Relaxed point defects in Zn3WN4 (Pmn21)

Each is one defect in a periodic cell, named by the atoms that it adds and removes. Nearby atoms may have rearranged, and its site needn't be the most stable one. Unless it was free, the lattice is the bulk crystal's, which may come from another functional.

W in place of one N atom (N31W9Zn24, charge +4, atomic moments summing to 0.9 μB), loosely relaxed in r2SCAN:
64
Lattice="6.5143 5.6347 -5.3081 6.5143 -5.6347 -5.3081 -6.5143 5.6347 -5.3081" pbc="T T T"
N 6.513 4.618 -14.054
W 3.325 6.648 -13.262
Zn 4.893 3.752 -13.233
Zn 8.133 3.751 -13.234
N 3.264 6.617 -11.406
N 6.514 0.749 -11.16
N 4.977 3.795 -11.214
N 8.05 3.795 -11.214
N 1.522 9.502 -11.219
N 1.517 3.807 -11.018
Zn 1.987 1.634 -10.68
Zn 11.035 1.654 -10.676
Zn 4.941 1.904 -10.585
Zn 8.086 1.904 -10.583
Zn 3.276 4.695 -10.602
W 6.514 4.67 -10.561
Zn 1.612 7.547 -10.635
W -0.001 10.388 -10.576
W 0.008 2.977 -9.953
N 6.514 4.686 -8.683
N 3.2 -0.76 -8.574
N 9.829 -0.758 -8.574
N -1.615 1.875 -8.645
N 1.613 1.869 -8.649
N 4.714 1.906 -8.584
N 8.315 1.908 -8.581
N 3.129 4.776 -8.57
N -1.66 7.467 -8.616
N 1.657 7.465 -8.615
N 6.518 -1.009 -8.482
Zn 4.621 -1.987 -8.09
Zn 8.402 -1.986 -8.133
W 3.191 1.011 -7.955
Zn 6.514 1.401 -8.042
W -3.167 6.536 -7.996
W 3.167 6.536 -7.995
Zn -0.003 0.823 -7.874
Zn 1.448 3.847 -7.877
Zn 4.816 3.84 -7.936
Zn 8.214 3.843 -7.936
Zn -1.44 3.852 -7.879
Zn -0.001 6.736 -7.844
W 6.517 -0.847 -6.476
N 3.248 0.981 -6.1
N -3.033 6.473 -6.14
N 3.035 6.475 -6.139
N 6.511 0.925 -6.027
N -0.002 0.789 -5.893
N 4.991 3.867 -5.911
N -1.489 3.767 -5.817
N 1.49 3.766 -5.815
N 6.512 -4.603 -5.722
N 4.996 -1.837 -5.744
Zn 3.24 -0.94 -5.296
Zn -1.605 1.819 -5.272
Zn 1.603 1.815 -5.275
Zn 4.898 1.913 -5.327
Zn -3.241 4.623 -5.294
Zn 3.243 4.627 -5.298
W 0 4.664 -5.151
N 3.39 -0.858 -3.267
N -1.743 1.767 -3.218
N 1.739 1.763 -3.217
Zn -0.003 0.955 -2.613

W in place of one N atom (N31W9Zn24, charge +6, atomic moments summing to 0.9 μB), loosely relaxed in r2SCAN:
64
Lattice="6.5143 5.6347 -5.3081 6.5143 -5.6347 -5.3081 -6.5143 5.6347 -5.3081" pbc="T T T"
N 6.508 4.617 -14.066
W 3.359 6.669 -13.269
Zn 4.904 3.748 -13.226
Zn 8.126 3.748 -13.234
N 3.385 0.902 -11.433
N 9.656 0.925 -11.443
N 3.238 6.565 -11.435
N 4.93 3.789 -11.211
N 8.071 3.789 -11.215
N 1.53 9.408 -11.228
N 6.521 0.789 -11.13
Zn 1.736 1.76 -11.065
N 1.349 3.777 -10.819
Zn 4.872 1.903 -10.576
Zn 8.166 1.91 -10.577
W 6.504 4.619 -10.576
Zn 3.236 4.665 -10.554
Zn 1.609 7.504 -10.614
W -0.042 2.86 -9.442
N 6.513 4.587 -8.717
N 3.164 -0.734 -8.575
N 9.865 -0.708 -8.578
N 1.539 1.939 -8.595
N 4.719 1.862 -8.569
N 8.326 1.858 -8.559
N -1.474 1.987 -8.579
N -1.665 7.465 -8.604
N 1.651 7.457 -8.606
N 3.141 4.763 -8.531
Zn 4.628 -1.961 -8.381
Zn 8.404 -1.96 -8.438
N 6.525 -0.992 -8.405
W 3.164 1.032 -7.971
Zn 6.516 1.368 -8.012
W 3.166 6.545 -8.002
W -3.185 6.56 -7.992
Zn 4.823 3.803 -7.927
Zn 8.206 3.811 -7.924
Zn 0.058 0.685 -7.801
Zn -0.006 6.825 -7.798
Zn 1.552 3.918 -7.685
Zn -1.498 4.066 -7.698
W 6.506 -0.919 -6.416
N 3.257 0.946 -6.124
N 6.523 -4.816 -5.955
Zn 4.825 -3.82 -5.963
N 6.502 0.847 -5.995
N -0.007 0.773 -5.853
N 4.975 3.783 -5.918
N -1.512 3.822 -5.683
N 1.521 3.821 -5.665
N 5.083 -1.828 -5.643
Zn 3.247 -0.941 -5.265
Zn -1.612 1.812 -5.324
Zn 1.613 1.796 -5.321
Zn 4.881 1.871 -5.312
Zn -3.344 4.707 -5.297
Zn 3.348 4.74 -5.32
W 6.511 4.662 -5.31
W 0 4.731 -5.09
N 1.732 1.77 -3.252
N 3.358 -0.852 -3.233
N -1.74 1.762 -3.249
Zn 0.01 0.86 -2.764

W in place of one N atom (N31W9Zn24, charge -2, atomic moments summing to 0.9 μB), loosely relaxed in r2SCAN:
64
Lattice="6.5143 5.6347 -5.3081 6.5143 -5.6347 -5.3081 -6.5143 5.6347 -5.3081" pbc="T T T"
N 6.566 4.688 -13.98
Zn 4.912 3.777 -13.279
Zn 8.196 3.797 -13.21
N 9.876 0.942 -11.49
N 3.227 6.6 -11.456
N 3.336 0.902 -11.318
N 4.966 3.646 -11.254
N 1.569 3.828 -11.234
N 8.074 3.763 -11.197
N 1.599 9.44 -11.244
Zn 5.056 1.713 -10.679
Zn 8.213 1.803 -10.699
Zn 3.315 4.674 -10.724
Zn 1.597 7.521 -10.672
Zn 1.686 1.924 -10.568
W 6.467 4.542 -10.55
W 0.084 10.334 -10.545
N 6.673 -1.056 -8.873
N -0.194 4.894 -8.937
N 4.956 1.8 -8.682
N 8.29 1.831 -8.663
N 6.42 4.59 -8.669
N 3.349 5.015 -8.745
N 3.272 -0.861 -8.57
N 9.838 -0.791 -8.604
N -1.665 1.873 -8.609
N 1.782 1.916 -8.562
N -1.767 7.511 -8.585
N 1.736 7.538 -8.645
Zn 4.976 -1.802 -8.06
Zn 6.615 0.863 -8.108
Zn 1.525 4.455 -8.127
Zn 8.24 -1.873 -7.968
W 3.417 0.966 -8.042
W 9.82 0.968 -8.012
Zn 8.111 3.731 -7.971
Zn -1.592 3.781 -7.987
Zn -0.011 6.737 -8.003
W 3.339 6.722 -8.046
Zn 0.028 0.971 -7.92
W -3.236 6.532 -7.877
Zn 4.626 3.67 -7.843
W 1.916 2.675 -6.608
N 6.506 0.869 -6.073
N 3.266 1.026 -6.119
N 0.161 6.321 -6.058
N 4.948 -1.814 -6.015
N -1.536 3.775 -5.979
N -0.194 0.611 -5.9
N 5.109 3.822 -5.853
N 6.557 -4.785 -5.814
W 0.154 4.482 -5.486
W 6.485 -0.892 -5.449
Zn -1.689 1.888 -5.384
Zn 3.15 4.599 -5.399
Zn 4.914 -3.719 -5.327
Zn 3.238 -0.862 -5.329
Zn 4.859 1.907 -5.299
Zn -3.2 4.645 -5.279
Zn 0.857 1.904 -4.616
N 3.236 -0.837 -3.265
N -1.581 1.905 -3.337
N 1.666 1.729 -2.903
Zn -0.11 0.765 -2.474

W in place of one Zn atom (N32W9Zn23, charge +4), loosely relaxed in r2SCAN:
64
Lattice="6.5143 5.6347 -5.3081 6.5143 -5.6347 -5.3081 -6.5143 5.6347 -5.3081" pbc="T T T"
N 6.512 4.672 -14.054
Zn 8.134 3.743 -13.294
Zn 4.878 3.765 -13.272
N 3.272 0.965 -11.456
N 9.759 0.954 -11.409
N 3.276 6.587 -11.414
N 1.539 3.776 -11.257
N 6.519 0.805 -11.242
N 5.002 3.803 -11.238
N 8.042 3.798 -11.231
N 1.548 9.417 -11.224
Zn 1.613 1.873 -10.668
Zn 4.898 1.88 -10.643
Zn 8.145 1.855 -10.597
Zn 3.258 4.694 -10.637
W 6.524 4.671 -10.624
Zn 1.624 7.486 -10.622
W 0.014 10.306 -10.621
N 6.473 -0.946 -8.787
N 6.531 4.632 -8.787
N -0.001 4.666 -8.758
N 3.251 -0.79 -8.575
N 9.761 -0.829 -8.6
N 1.74 1.829 -8.592
N 4.783 1.826 -8.598
N 8.24 1.843 -8.579
N -1.719 1.853 -8.596
N 3.279 4.825 -8.602
N -1.707 7.447 -8.57
N 1.717 7.469 -8.588
Zn -0.021 0.949 -8.136
Zn 1.668 3.787 -8.12
Zn 4.869 -1.88 -7.957
W 3.264 0.955 -7.996
Zn 6.528 0.961 -7.976
W 9.779 0.951 -7.971
Zn -1.62 3.754 -7.968
Zn 4.869 3.757 -7.97
Zn 0.03 6.563 -7.972
W 3.251 6.588 -7.969
Zn 8.131 -1.773 -7.942
Zn 8.154 3.737 -7.929
N 6.509 0.796 -5.953
N 3.175 1.027 -6.009
N 6.535 -4.83 -5.947
N 4.961 -1.837 -5.939
N 0.098 0.944 -5.907
N 1.562 3.669 -5.944
N -1.554 3.839 -5.93
N 4.991 3.773 -5.944
W 1.634 1.882 -5.362
Zn 4.893 -3.765 -5.333
Zn 3.271 -1.08 -5.254
W 6.509 -0.961 -5.321
Zn 5.015 1.901 -5.268
Zn -1.737 1.951 -5.274
Zn -3.291 4.705 -5.322
W -0.027 4.698 -5.316
Zn 3.369 4.755 -5.3
N 1.668 1.854 -3.478
N 3.265 -0.801 -3.259
N -1.712 1.844 -3.28
W 3.278 0.947 -2.68
Zn -0.092 0.891 -2.632

W in place of one Zn atom (N32W9Zn23, charge +3, atomic moments summing to 0.9 μB), loosely relaxed in r2SCAN:
64
Lattice="6.5143 5.6347 -5.3081 6.5143 -5.6347 -5.3081 -6.5143 5.6347 -5.3081" pbc="T T T"
N 6.514 4.669 -14.05
Zn 8.142 3.747 -13.29
Zn 4.878 3.767 -13.27
W 3.265 6.589 -13.273
N 3.265 0.965 -11.463
N 9.773 0.962 -11.41
N 3.276 6.589 -11.406
N 6.519 0.805 -11.255
N 1.54 3.783 -11.252
N 4.994 3.802 -11.237
N 8.052 3.782 -11.233
N 1.551 9.419 -11.227
Zn 1.614 1.874 -10.661
Zn 4.894 1.876 -10.65
Zn 8.149 1.852 -10.6
W 6.528 4.648 -10.609
Zn 3.259 4.693 -10.628
Zn 1.625 7.491 -10.62
W 0.014 10.305 -10.616
N 6.476 -0.941 -8.795
N 6.526 4.64 -8.766
N 0 4.668 -8.757
N 3.252 -0.802 -8.602
N 9.766 -0.82 -8.586
N -1.714 1.847 -8.59
N 1.726 1.835 -8.6
N 4.788 1.834 -8.61
N 8.238 1.84 -8.578
N 3.271 4.824 -8.594
N -1.727 7.462 -8.586
N 1.71 7.469 -8.587
Zn -0.017 0.94 -8.077
Zn 1.661 3.78 -8.081
Zn 4.87 -1.877 -7.967
W 3.261 0.952 -8.024
Zn 6.522 0.962 -7.98
Zn -1.632 3.759 -7.984
Zn 4.868 3.758 -7.963
Zn 0.009 6.574 -7.988
W 3.25 6.59 -7.969
Zn 8.128 -1.784 -7.944
Zn 8.154 3.744 -7.936
N 3.199 0.999 -6.076
N 6.511 0.8 -5.953
N 6.53 -4.831 -5.934
N 4.964 -1.835 -5.943
N 0.098 0.881 -5.903
N 1.615 3.719 -5.902
N -1.534 3.823 -5.945
N 4.993 3.772 -5.936
Zn 4.899 -3.761 -5.322
Zn 3.269 -1.031 -5.282
W 6.51 -0.958 -5.321
Zn -1.69 1.921 -5.298
W 1.648 1.882 -5.332
Zn 4.972 1.88 -5.29
Zn -3.272 4.696 -5.341
W -0.012 4.697 -5.329
Zn 3.357 4.751 -5.297
N 1.617 1.862 -3.392
N 3.255 -0.796 -3.276
N -1.725 1.847 -3.293
W 3.251 0.958 -2.69
Zn -0.087 0.915 -2.626
